Relaxed structures from a DFT study of Ag at the Σ7 (111) twist grain boundary in fcc Cu

They can include metastable forms and reference structures, such as a clean host or a free molecule. Learned potentials proposed many of the starting structures, and made any amorphous part.

A periodic cell (AgCu272), relaxed in r2SCAN with the first 42 atoms held:
273
Lattice="10.0342 5.7932 0 -10.0342 5.7932 0 0.9193 1.8469 27.0566" pbc="T T T"
Cu -2.649 2.04 0.041
Cu -4.966 2.892 0.038
Cu 1.723 2.892 0.038
Cu -0.711 3.716 0.015
Cu 5.978 3.716 0.015
Cu -7.898 6.226 0.034
Cu -1.209 6.226 0.034
Cu 5.481 6.226 0.034
Cu -5.994 7.833 0.041
Cu 0.696 7.833 0.041
Cu -1.621 8.685 0.038
Cu 2.634 9.509 0.015
Cu -0.296 1.278 0.087
Cu -3.052 4.601 0.088
Cu 3.637 4.601 0.088
Cu -5.489 5.315 0.107
Cu 1.201 5.315 0.107
Cu 7.89 5.315 0.107
Cu -3.64 7.071 0.087
Cu 3.049 7.071 0.087
Cu 0.293 10.394 0.088
Cu 1.228 2.668 24.914
Cu -2.705 5.989 24.91
Cu 3.984 5.988 24.91
Cu -4.551 7.746 24.891
Cu 2.138 7.746 24.891
Cu 8.828 7.746 24.891
Cu -2.117 8.461 24.914
Cu 4.572 8.461 24.914
Cu 0.64 11.782 24.91
Cu 3.565 3.552 24.982
Cu -0.69 4.374 24.962
Cu -5.063 5.232 24.956
Cu 1.626 5.232 24.956
Cu -6.964 6.836 24.963
Cu -0.274 6.836 24.963
Cu 6.415 6.836 24.963
Cu 0.22 9.345 24.982
Cu 6.91 9.345 24.982
Cu -4.034 10.167 24.962
Cu 2.655 10.167 24.962
Cu -1.718 11.024 24.956
Cu 2.633 1.784 2.116
Cu 0.25 2.63 2.108
Cu -2.137 3.433 2.105
Cu 4.553 3.432 2.108
Cu -4.52 4.263 2.131
Cu 2.17 4.261 2.131
Cu -6.939 5.095 2.111
Cu -0.248 5.096 2.112
Cu 6.441 5.095 2.116
Cu -9.316 5.94 2.128
Cu -2.624 5.942 2.128
Cu 4.066 5.939 2.127
Cu -5.02 6.749 2.131
Cu 1.669 6.747 2.13
Cu 8.358 6.748 2.133
Cu -0.711 7.578 2.119
Cu 5.98 7.577 2.118
Cu -3.093 8.423 2.112
Cu 3.597 8.422 2.107
Cu 1.207 9.225 2.106
Cu -1.176 10.056 2.135
Cu 1.197 1.513 4.176
Cu -1.188 2.336 4.178
Cu -3.571 3.158 4.177
Cu 3.117 3.155 4.181
Cu -5.967 3.991 4.173
Cu 0.723 3.992 4.177
Cu -1.666 4.817 4.173
Cu 5.021 4.814 4.18
Cu -4.053 5.646 4.183
Cu 2.635 5.639 4.183
Cu 9.323 5.644 4.19
Cu -6.449 6.47 4.177
Cu 0.245 6.47 4.182
Cu 6.931 6.469 4.186
Cu -2.143 7.305 4.183
Cu 4.547 7.302 4.176
Cu -4.53 8.127 4.181
Cu 2.159 8.126 4.173
Cu -0.228 8.951 4.185
Cu -2.622 9.785 4.185
Cu 1.673 10.608 4.173
Cu -0.239 1.23 6.242
Cu 1.675 2.881 6.24
Cu -0.711 3.711 6.239
Cu -3.09 4.538 6.229
Cu 3.588 4.527 6.243
Cu -5.488 5.366 6.232
Cu 1.201 5.361 6.243
Cu -7.889 6.198 6.227
Cu -1.184 6.194 6.24
Cu 5.499 6.19 6.244
Cu -3.577 7.02 6.246
Cu 3.11 7.008 6.229
Cu -5.967 7.841 6.246
Cu 0.726 7.846 6.247
Cu 7.41 7.847 6.246
Cu -1.666 8.674 6.249
Cu 5.024 8.672 6.229
Cu -4.057 9.501 6.247
Cu 2.629 9.502 6.228
Cu 0.243 10.328 6.247
Cu 7.889 5.364 6.251
Cu 0.237 2.606 8.305
Cu -2.139 3.427 8.306
Cu 4.541 3.419 8.313
Cu 2.152 4.248 8.306
Cu -4.501 4.258 8.259
Cu -6.945 5.111 8.259
Cu -0.229 5.085 8.304
Cu 6.456 5.084 8.312
Cu -2.61 5.916 8.297
Cu 4.064 5.894 8.297
Cu -5.009 6.735 8.314
Cu 1.676 6.73 8.307
Cu 8.363 6.742 8.313
Cu -7.408 7.571 8.303
Cu -0.706 7.567 8.31
Cu 5.973 7.565 8.312
Cu -3.104 8.396 8.312
Cu 3.574 8.363 8.258
Cu 1.2 9.222 8.315
Cu -1.191 10.045 8.314
Cu 0.708 11.712 8.297
Cu 1.185 1.507 10.359
Cu -1.183 2.322 10.388
Cu -3.529 3.109 10.387
Cu 3.101 3.147 10.386
Cu 0.721 3.977 10.375
Cu -1.649 4.803 10.362
Cu 5.032 4.79 10.364
Cu 2.629 5.607 10.365
Cu -4.005 5.653 10.364
Cu 0.249 6.45 10.38
Cu 6.953 6.45 10.384
Cu -6.438 6.52 10.38
Cu 4.542 7.23 10.36
Cu -2.145 7.301 10.362
Cu -4.534 8.128 10.391
Cu 2.101 8.084 10.391
Cu -0.25 8.927 10.39
Cu -2.624 9.771 10.383
Ag 4.067 9.771 10.384
Cu 1.628 10.621 10.363
Cu -0.723 11.413 10.368
Cu -3.042 4.482 12.414
Cu 3.65 4.488 12.417
Cu -7.873 6.236 12.386
Cu -1.191 6.234 12.391
Cu 5.51 6.224 12.395
Cu 9.761 6.949 12.412
Cu -3.616 6.963 12.416
Cu 3.066 6.953 12.41
Cu 0.294 10.276 12.423
Cu 1.631 2.871 12.46
Cu -0.687 3.717 12.457
Cu 1.218 5.331 12.466
Cu 7.911 5.33 12.474
Cu -5.456 5.355 12.534
Cu -5.967 7.848 12.495
Cu 0.711 7.837 12.495
Cu 7.416 7.835 12.495
Cu 4.986 8.637 12.53
Cu -1.716 8.664 12.467
Cu -4.03 9.512 12.464
Cu 2.632 9.509 12.528
Cu 2.628 2.395 14.607
Cu -1.741 3.252 14.597
Cu 0.689 4.073 14.574
Cu -3.664 4.957 14.643
Cu 3.027 4.959 14.642
Cu -5.508 6.592 14.626
Cu 1.181 6.576 14.6
Cu 7.877 6.577 14.603
Cu -0.72 8.182 14.611
Cu 5.987 8.182 14.641
Cu 1.588 9.037 14.63
Cu -5.091 9.052 14.6
Cu -2.656 9.867 14.58
Cu 4.036 9.866 14.607
Cu -0.316 10.749 14.648
Cu 0.268 1.639 14.651
Cu -1.234 5.674 14.671
Cu 5.457 5.679 14.676
Cu -3.082 7.434 14.657
Cu 3.611 7.436 14.652
Cu 2.114 11.463 14.667
Cu -0.269 2.995 16.675
Cu 2.118 3.8 16.671
Cu -2.189 4.627 16.699
Cu 4.499 4.631 16.701
Cu -6.463 5.462 16.689
Cu 0.227 5.459 16.679
Cu 6.919 5.462 16.682
Cu -4.083 6.303 16.699
Cu 2.605 6.304 16.692
Cu 9.299 6.304 16.695
Cu -8.377 7.114 16.696
Cu -1.691 7.112 16.7
Cu 4.999 7.114 16.706
Cu -5.998 7.948 16.691
Cu 0.689 7.938 16.694
Cu 7.389 7.942 16.695
Cu -3.617 8.79 16.678
Cu 3.073 8.786 16.688
Cu -1.226 9.591 16.674
Cu 5.466 9.594 16.685
Cu 1.156 10.422 16.705
Cu 1.17 2.71 18.745
Cu -0.739 4.364 18.749
Cu 5.95 4.366 18.749
Cu 1.653 5.191 18.746
Cu -2.176 8.502 18.746
Cu -1.691 10.984 18.747
Cu -3.132 3.532 18.757
Cu 3.555 3.534 18.754
Cu -5.036 5.192 18.753
Cu -2.651 6.017 18.757
Cu 4.037 6.019 18.758
Cu -6.95 6.845 18.755
Cu -0.262 6.841 18.755
Cu 6.43 6.843 18.756
Cu -4.562 7.679 18.75
Cu 2.126 7.677 18.752
Cu 8.819 7.678 18.751
Cu 4.514 8.503 18.752
Cu 0.211 9.325 18.755
Cu 2.605 10.158 18.755
Cu 0.695 11.812 18.757
Cu -1.696 3.26 20.816
Cu 0.697 4.093 20.811
Cu -3.605 4.916 20.82
Cu 3.084 4.917 20.819
Cu -1.219 5.739 20.817
Cu 5.471 5.74 20.817
Cu -5.521 6.576 20.814
Cu 1.168 6.574 20.813
Cu 7.858 6.575 20.813
Cu -3.13 7.401 20.809
Cu 3.559 7.4 20.811
Cu 10.25 7.401 20.809
Cu -7.435 8.229 20.817
Cu -0.745 8.227 20.817
Cu 5.945 8.228 20.819
Cu -5.042 9.054 20.815
Cu 1.647 9.053 20.817
Cu -2.647 9.887 20.811
Cu 4.042 9.887 20.815
Cu -0.26 10.709 20.819
Cu 2.126 11.534 20.817
Cu -0.247 2.997 22.864
Cu 2.134 3.827 22.89
Cu -2.165 4.63 22.888
Cu 4.525 4.63 22.888
Cu 0.216 5.475 22.878
Cu 6.906 5.475 22.878
Cu -4.092 6.305 22.866
Cu 2.597 6.305 22.866
Cu -8.386 7.114 22.87
Cu -1.697 7.113 22.87
Cu 4.992 7.113 22.87
Cu -6.01 7.958 22.884
Cu 0.679 7.957 22.884
Cu 7.369 7.958 22.884
Cu -3.592 8.791 22.863
Cu 3.098 8.79 22.865
Cu -1.21 9.62 22.89
Cu 5.48 9.62 22.891
Cu 1.18 10.423 22.888
Cu 3.561 11.269 22.879
Cu -0.747 12.098 22.866

A periodic cell (AgCu272), relaxed in r2SCAN with the first 42 atoms held:
273
Lattice="10.0342 5.7932 0 -10.0342 5.7932 0 0.9193 1.8469 27.0566" pbc="T T T"
Cu -2.649 2.04 0.041
Cu -4.966 2.892 0.038
Cu 1.723 2.892 0.038
Cu -0.711 3.716 0.015
Cu 5.978 3.716 0.015
Cu -7.898 6.226 0.034
Cu -1.209 6.226 0.034
Cu 5.481 6.226 0.034
Cu -5.994 7.833 0.041
Cu 0.696 7.833 0.041
Cu -1.621 8.685 0.038
Cu 2.634 9.509 0.015
Cu -0.296 1.278 0.087
Cu -3.052 4.601 0.088
Cu 3.637 4.601 0.088
Cu -5.489 5.315 0.107
Cu 1.201 5.315 0.107
Cu 7.89 5.315 0.107
Cu -3.64 7.071 0.087
Cu 3.049 7.071 0.087
Cu 0.293 10.394 0.088
Cu 1.228 2.668 24.914
Cu -2.705 5.989 24.91
Cu 3.984 5.988 24.91
Cu -4.551 7.746 24.891
Cu 2.138 7.746 24.891
Cu 8.828 7.746 24.891
Cu -2.117 8.461 24.914
Cu 4.572 8.461 24.914
Cu 0.64 11.782 24.91
Cu 3.565 3.552 24.982
Cu -0.69 4.374 24.962
Cu -5.063 5.232 24.956
Cu 1.626 5.232 24.956
Cu -6.964 6.836 24.963
Cu -0.274 6.836 24.963
Cu 6.415 6.836 24.963
Cu 0.22 9.345 24.982
Cu 6.91 9.345 24.982
Cu -4.034 10.167 24.962
Cu 2.655 10.167 24.962
Cu -1.718 11.024 24.956
Cu 2.629 1.785 2.119
Cu 0.247 2.63 2.109
Cu -2.142 3.433 2.106
Cu 4.547 3.433 2.108
Cu -4.525 4.264 2.132
Cu 2.165 4.263 2.133
Cu -6.943 5.096 2.113
Cu -0.254 5.095 2.112
Cu 6.435 5.095 2.114
Cu -9.319 5.941 2.128
Cu -2.63 5.941 2.128
Cu 4.06 5.94 2.129
Cu -5.025 6.749 2.131
Cu 1.665 6.748 2.131
Cu 8.353 6.748 2.131
Cu -0.716 7.577 2.118
Cu 5.974 7.578 2.118
Cu -3.098 8.423 2.111
Cu 3.592 8.423 2.109
Cu 1.202 9.226 2.106
Cu -1.181 10.056 2.132
Cu 1.191 1.512 4.179
Cu -1.196 2.335 4.175
Cu -3.582 3.159 4.179
Cu 3.108 3.158 4.183
Cu -5.976 3.993 4.178
Cu 0.714 3.991 4.178
Cu -1.678 4.816 4.174
Cu 5.011 4.816 4.178
Cu -4.064 5.646 4.186
Cu 2.626 5.644 4.186
Cu 9.313 5.645 4.185
Cu -6.457 6.471 4.182
Cu 0.233 6.469 4.18
Cu 6.921 6.47 4.182
Cu -2.154 7.305 4.181
Cu 4.537 7.305 4.179
Cu -4.54 8.128 4.18
Cu 2.15 8.128 4.176
Cu -0.238 8.951 4.18
Cu -2.632 9.785 4.181
Cu 1.666 10.609 4.175
Cu -0.251 1.23 6.237
Cu 1.664 2.879 6.243
Cu -0.727 3.71 6.236
Cu -3.114 4.537 6.238
Cu 3.575 4.535 6.245
Cu -5.503 5.367 6.243
Cu 1.187 5.361 6.241
Cu 7.874 5.365 6.244
Cu -7.895 6.192 6.237
Cu -1.203 6.192 6.237
Cu 5.485 6.192 6.242
Cu -3.593 7.022 6.245
Cu 3.098 7.021 6.239
Cu -5.981 7.846 6.248
Cu 0.709 7.845 6.239
Cu 7.395 7.848 6.24
Cu -1.682 8.675 6.243
Cu 5.008 8.677 6.238
Cu -4.072 9.504 6.243
Cu 2.618 9.505 6.237
Cu 0.228 10.328 6.238
Cu 0.218 2.605 8.3
Cu -2.167 3.431 8.3
Cu 4.522 3.428 8.311
Cu 2.136 4.246 8.304
Cu -4.547 4.256 8.295
Cu -6.941 5.089 8.298
Cu -0.249 5.085 8.298
Cu 6.438 5.088 8.306
Cu -2.64 5.914 8.296
Cu 4.046 5.912 8.301
Cu -5.031 6.74 8.315
Cu 1.66 6.732 8.298
Cu 8.343 6.746 8.302
Cu -7.421 7.56 8.31
Cu -0.729 7.564 8.302
Cu 5.955 7.568 8.305
Cu -3.125 8.399 8.307
Cu 3.565 8.397 8.295
Cu 1.176 9.221 8.297
Cu -1.211 10.045 8.304
Cu 0.694 11.71 8.287
Cu -1.678 4.808 10.348
Cu 2.118 8.095 10.347
Cu 4.07 9.777 10.336
Cu 1.639 10.622 10.324
Cu -0.75 11.425 10.345
Cu 1.157 1.506 10.353
Cu -1.222 2.335 10.375
Cu -3.599 3.138 10.37
Cu 3.082 3.123 10.379
Cu 0.699 3.978 10.366
Cu 5.006 4.806 10.358
Cu -4.066 5.623 10.358
Cu 2.612 5.604 10.356
Cu -6.456 6.451 10.393
Cu 0.234 6.455 10.369
Cu 6.917 6.468 10.371
Cu -2.176 7.297 10.351
Cu 4.504 7.296 10.36
Cu -4.564 8.122 10.384
Cu -0.262 8.925 10.371
Cu -2.646 9.774 10.373
Cu -0.705 3.724 12.446
Cu -3.048 4.487 12.404
Cu 3.623 4.464 12.405
Cu -1.228 6.229 12.378
Cu 5.471 6.228 12.382
Cu -7.935 6.301 12.408
Cu 3.048 6.897 12.412
Cu -3.629 6.974 12.403
Cu 9.713 6.972 12.403
Cu 0.18 10.304 12.376
Cu 1.608 2.891 12.456
Cu 1.182 5.333 12.458
Cu 7.855 5.345 12.457
Cu -5.427 5.357 12.473
Cu -5.98 7.837 12.484
Cu 0.649 7.813 12.483
Cu 7.395 7.841 12.48
Cu -1.747 8.662 12.461
Cu 5.024 8.652 12.455
Cu -4.055 9.516 12.453
Ag 2.621 9.521 12.5
Cu 0.299 1.631 14.634
Cu 2.647 2.399 14.594
Cu -1.719 3.248 14.592
Cu 0.709 4.072 14.571
Cu -3.623 4.962 14.643
Cu 3.052 4.97 14.636
Cu -5.484 6.585 14.604
Cu 1.203 6.58 14.594
Cu 7.905 6.579 14.591
Cu -3.063 7.433 14.645
Cu 3.633 7.446 14.642
Cu -0.711 8.186 14.608
Cu 6.002 8.188 14.614
Cu -5.074 9.05 14.595
Cu -2.636 9.87 14.571
Cu 4.097 9.877 14.641
Cu -0.281 10.747 14.649
Cu -1.201 5.677 14.663
Cu 5.487 5.682 14.665
Cu 1.588 9.025 14.721
Cu 2.15 11.464 14.689
Cu -0.248 2.993 16.667
Cu 2.14 3.804 16.663
Cu -2.163 4.626 16.696
Cu 4.52 4.633 16.693
Cu -6.44 5.465 16.701
Cu 0.247 5.457 16.678
Cu 6.94 5.462 16.674
Cu -4.065 6.304 16.692
Cu 2.624 6.31 16.688
Cu 9.318 6.307 16.689
Cu -8.358 7.12 16.696
Cu -1.678 7.11 16.696
Cu 5.021 7.117 16.695
Cu -5.98 7.947 16.681
Cu 0.695 7.928 16.717
Cu 7.407 7.941 16.683
Cu -3.598 8.79 16.67
Cu 3.1 8.787 16.704
Cu -1.206 9.592 16.671
Cu 5.498 9.593 16.691
Cu 1.174 10.431 16.73
Cu 1.185 2.714 18.742
Cu 3.571 3.536 18.747
Cu -0.723 4.363 18.747
Cu 5.966 4.366 18.744
Cu 1.669 5.193 18.743
Cu 6.447 6.844 18.749
Cu -4.548 7.679 18.744
Cu 8.834 7.679 18.746
Cu -2.162 8.502 18.742
Cu -1.675 10.985 18.743
Cu -3.113 3.531 18.756
Cu -5.02 5.191 18.756
Cu -2.638 6.015 18.755
Cu 4.054 6.02 18.752
Cu -6.935 6.848 18.755
Cu -0.252 6.838 18.76
Cu 2.141 7.677 18.758
Cu 4.533 8.502 18.755
Cu 0.223 9.325 18.764
Cu 2.621 10.16 18.765
Cu 0.709 11.817 18.762
Cu -1.685 3.26 20.816
Cu 0.708 4.095 20.81
Cu -3.594 4.915 20.821
Cu 3.095 4.918 20.815
Cu -1.211 5.738 20.818
Cu 5.482 5.741 20.813
Cu -5.511 6.577 20.813
Cu 1.177 6.574 20.814
Cu 7.869 6.575 20.809
Cu -3.121 7.4 20.806
Cu 3.57 7.4 20.811
Cu 10.26 7.404 20.809
Cu -7.424 8.231 20.816
Cu -0.737 8.227 20.82
Cu 5.957 8.227 20.819
Cu -5.032 9.055 20.811
Cu 1.657 9.053 20.822
Cu -2.637 9.887 20.808
Cu 4.053 9.886 20.818
Cu -0.251 10.711 20.821
Cu 2.137 11.536 20.82
Cu -0.241 2.998 22.864
Cu 2.14 3.828 22.889
Cu -2.16 4.629 22.889
Cu 4.53 4.63 22.886
Cu 0.221 5.475 22.879
Cu 6.912 5.476 22.877
Cu -4.087 6.306 22.865
Cu 2.602 6.305 22.865
Cu -8.381 7.115 22.87
Cu -1.693 7.113 22.87
Cu 4.998 7.113 22.87
Cu -6.005 7.959 22.882
Cu 0.683 7.957 22.885
Cu 7.375 7.957 22.883
Cu -3.587 8.791 22.862
Cu 3.103 8.79 22.866
Cu -1.205 9.621 22.89
Cu 5.486 9.62 22.892
Cu 1.185 10.424 22.89
Cu 3.567 11.27 22.88
Cu -0.742 12.099 22.865

A periodic cell (AgCu272), relaxed in r2SCAN with the first 42 atoms held:
273
Lattice="10.0342 5.7932 0 -10.0342 5.7932 0 0.9193 1.8469 27.0566" pbc="T T T"
Cu -2.649 2.04 0.041
Cu -4.966 2.892 0.038
Cu 1.723 2.892 0.038
Cu -0.711 3.716 0.015
Cu 5.978 3.716 0.015
Cu -7.898 6.226 0.034
Cu -1.209 6.226 0.034
Cu 5.481 6.226 0.034
Cu -5.994 7.833 0.041
Cu 0.696 7.833 0.041
Cu -1.621 8.685 0.038
Cu 2.634 9.509 0.015
Cu -0.296 1.278 0.087
Cu -3.052 4.601 0.088
Cu 3.637 4.601 0.088
Cu -5.489 5.315 0.107
Cu 1.201 5.315 0.107
Cu 7.89 5.315 0.107
Cu -3.64 7.071 0.087
Cu 3.049 7.071 0.087
Cu 0.293 10.394 0.088
Cu 1.228 2.668 24.914
Cu -2.705 5.989 24.91
Cu 3.984 5.988 24.91
Cu -4.551 7.746 24.891
Cu 2.138 7.746 24.891
Cu 8.828 7.746 24.891
Cu -2.117 8.461 24.914
Cu 4.572 8.461 24.914
Cu 0.64 11.782 24.91
Cu 3.565 3.552 24.982
Cu -0.69 4.374 24.962
Cu -5.063 5.232 24.956
Cu 1.626 5.232 24.956
Cu -6.964 6.836 24.963
Cu -0.274 6.836 24.963
Cu 6.415 6.836 24.963
Cu 0.22 9.345 24.982
Cu 6.91 9.345 24.982
Cu -4.034 10.167 24.962
Cu 2.655 10.167 24.962
Cu -1.718 11.024 24.956
Cu 2.64 1.783 2.119
Cu 0.258 2.628 2.11
Cu -2.131 3.431 2.106
Cu 4.558 3.432 2.107
Cu -4.513 4.262 2.132
Cu 2.175 4.262 2.133
Cu -6.932 5.095 2.114
Cu -0.243 5.094 2.113
Cu 6.446 5.094 2.113
Cu -9.308 5.94 2.129
Cu -2.618 5.939 2.128
Cu 4.071 5.94 2.128
Cu -5.015 6.747 2.132
Cu 1.675 6.747 2.131
Cu 8.364 6.747 2.132
Cu -0.705 7.577 2.116
Cu 5.985 7.576 2.117
Cu -3.087 8.422 2.109
Cu 3.603 8.423 2.108
Cu 1.214 9.226 2.105
Cu -1.169 10.056 2.132
Cu 1.213 1.51 4.182
Cu -1.173 2.332 4.179
Cu -3.56 3.155 4.18
Cu 3.128 3.156 4.183
Cu -5.953 3.991 4.179
Cu 0.735 3.989 4.181
Cu -1.657 4.812 4.176
Cu 5.031 4.814 4.177
Cu -4.042 5.642 4.186
Cu 2.646 5.643 4.187
Cu 9.336 5.643 4.186
Cu -6.435 6.468 4.184
Cu 0.254 6.467 4.179
Cu 6.942 6.468 4.181
Cu -2.132 7.303 4.177
Cu 4.557 7.304 4.178
Cu -4.519 8.126 4.177
Cu 2.172 8.127 4.175
Cu -0.215 8.95 4.177
Cu -2.611 9.784 4.177
Cu 1.688 10.608 4.176
Cu -0.215 1.224 6.245
Cu 1.695 2.878 6.246
Cu -0.695 3.705 6.242
Cu -3.083 4.529 6.241
Cu 3.605 4.533 6.245
Cu -5.47 5.362 6.247
Cu 1.218 5.361 6.243
Cu 7.906 5.363 6.241
Cu -7.861 6.189 6.243
Cu -1.173 6.187 6.234
Cu 5.514 6.192 6.238
Cu -3.561 7.017 6.238
Cu 3.13 7.02 6.239
Cu -5.949 7.844 6.247
Cu 0.742 7.844 6.236
Cu 7.431 7.842 6.245
Cu -1.65 8.673 6.234
Cu 5.042 8.673 6.241
Cu -4.042 9.503 6.237
Cu 2.653 9.503 6.238
Cu 0.262 10.327 6.239
Cu 0.261 2.598 8.308
Cu -2.125 3.421 8.311
Cu 4.562 3.426 8.311
Cu -4.51 4.248 8.306
Cu 2.176 4.248 8.308
Cu -6.897 5.084 8.305
Cu -0.21 5.08 8.299
Cu 6.473 5.09 8.294
Cu -2.602 5.902 8.289
Cu 4.085 5.912 8.299
Cu -4.985 6.737 8.31
Cu 1.704 6.738 8.299
Cu 8.392 6.735 8.311
Cu -7.378 7.561 8.31
Cu -0.688 7.561 8.287
Cu 6.001 7.564 8.306
Cu -3.086 8.396 8.29
Cu 3.612 8.397 8.299
Cu 1.224 9.22 8.297
Cu -1.168 10.043 8.293
Cu 0.744 11.7 8.302
Cu -2.13 7.278 10.318
Cu -0.202 8.926 10.346
Cu -2.614 9.785 10.332
Cu 1.215 1.491 10.359
Cu -1.166 2.319 10.387
Cu -3.554 3.134 10.385
Cu 3.131 3.13 10.383
Cu 0.746 3.972 10.37
Cu -1.631 4.797 10.356
Cu 5.05 4.809 10.357
Cu -4.023 5.61 10.361
Cu 2.662 5.613 10.358
Cu -6.399 6.457 10.376
Cu 0.29 6.454 10.351
Cu 6.976 6.462 10.372
Cu 4.565 7.291 10.356
Cu -4.511 8.119 10.38
Cu 2.191 8.118 10.362
Cu 4.099 9.772 10.369
Cu 1.714 10.595 10.358
Cu -0.683 11.399 10.363
Cu -1.714 8.682 12.312
Cu 1.654 2.864 12.449
Cu -2.999 4.491 12.424
Cu 3.675 4.482 12.413
Cu 1.252 5.323 12.45
Cu -7.835 6.228 12.385
Cu -1.139 6.237 12.36
Cu 5.543 6.232 12.387
Cu 3.114 6.944 12.401
Cu 9.792 6.936 12.407
Cu -3.572 6.953 12.395
Cu 0.79 7.829 12.416
Cu -4.017 9.508 12.444
Cu 2.695 9.508 12.437
Cu 0.336 10.263 12.417
Cu -0.661 3.708 12.458
Cu -5.427 5.331 12.463
Cu 7.937 5.328 12.46
Cu -5.938 7.836 12.478
Cu 7.437 7.84 12.477
Cu 5.008 8.666 12.452
Ag -0.753 8.187 14.549
Cu 2.609 2.398 14.602
Cu -1.764 3.24 14.589
Cu 0.681 4.085 14.568
Cu -3.701 4.946 14.636
Cu 3.024 4.944 14.636
Cu -1.29 5.623 14.641
Cu -5.561 6.57 14.596
Cu 1.227 6.56 14.579
Cu 7.835 6.584 14.594
Cu 5.959 8.19 14.608
Cu -5.12 9.056 14.584
Cu 1.65 9.066 14.587
Cu -2.724 9.904 14.572
Cu 4.021 9.874 14.571
Cu -0.333 10.815 14.629
Cu 0.24 1.669 14.65
Cu 5.417 5.694 14.672
Cu -3.207 7.416 14.679
Cu 3.603 7.441 14.653
Cu 2.081 11.488 14.669
Cu -0.29 3.012 16.673
Cu 2.099 3.806 16.667
Cu -2.217 4.627 16.697
Cu 4.484 4.629 16.7
Cu -6.492 5.459 16.679
Cu 0.204 5.477 16.658
Cu 6.894 5.473 16.683
Cu -4.122 6.293 16.704
Cu 2.596 6.303 16.69
Cu 9.274 6.321 16.693
Cu -8.4 7.122 16.695
Cu -1.734 7.099 16.727
Cu 4.984 7.12 16.704
Cu -6.016 7.946 16.679
Cu 0.698 7.944 16.714
Cu 7.364 7.949 16.686
Cu -3.636 8.796 16.682
Cu 3.061 8.791 16.681
Cu -1.254 9.625 16.703
Cu 5.44 9.592 16.675
Cu 1.13 10.423 16.691
Cu 1.153 2.714 18.742
Cu 3.54 3.535 18.748
Cu -0.755 4.374 18.742
Cu 1.635 5.195 18.738
Cu -6.966 6.847 18.748
Cu -4.579 7.681 18.749
Cu 8.802 7.688 18.748
Cu 2.586 10.159 18.748
Cu -3.151 3.536 18.754
Cu 5.936 4.37 18.751
Cu -5.059 5.19 18.752
Cu -2.674 6.016 18.765
Cu 4.025 6.019 18.757
Cu -0.276 6.846 18.755
Cu 6.415 6.85 18.756
Cu 2.118 7.677 18.756
Cu -2.192 8.507 18.755
Cu 4.499 8.505 18.751
Cu 0.197 9.33 18.759
Cu -1.708 10.996 18.755
Cu 0.678 11.815 18.751
Cu -1.707 3.266 20.813
Cu 0.686 4.096 20.807
Cu -3.619 4.918 20.822
Cu 3.072 4.918 20.814
Cu -1.23 5.743 20.817
Cu 5.461 5.743 20.817
Cu -5.533 6.578 20.812
Cu 1.158 6.576 20.813
Cu 7.848 6.581 20.815
Cu -3.142 7.403 20.812
Cu 3.55 7.401 20.812
Cu 10.239 7.404 20.806
Cu -7.445 8.231 20.814
Cu -0.755 8.23 20.82
Cu 5.934 8.231 20.82
Cu -5.053 9.056 20.814
Cu 1.637 9.055 20.818
Cu -2.658 9.891 20.815
Cu 4.028 9.888 20.814
Cu -0.27 10.713 20.82
Cu 2.115 11.536 20.813
Cu -0.252 2.999 22.861
Cu 2.129 3.828 22.888
Cu -2.171 4.632 22.888
Cu 4.519 4.631 22.886
Cu 0.211 5.476 22.878
Cu 6.901 5.478 22.88
Cu -4.099 6.307 22.867
Cu 2.591 6.305 22.866
Cu -8.392 7.115 22.868
Cu -1.703 7.115 22.87
Cu 4.987 7.114 22.871
Cu -6.016 7.96 22.883
Cu 0.674 7.958 22.884
Cu 7.364 7.96 22.884
Cu -3.598 8.793 22.864
Cu 3.092 8.791 22.865
Cu -1.215 9.622 22.891
Cu 5.473 9.622 22.892
Cu 1.175 10.425 22.887
Cu 3.555 11.271 22.878
Cu -0.752 12.1 22.866
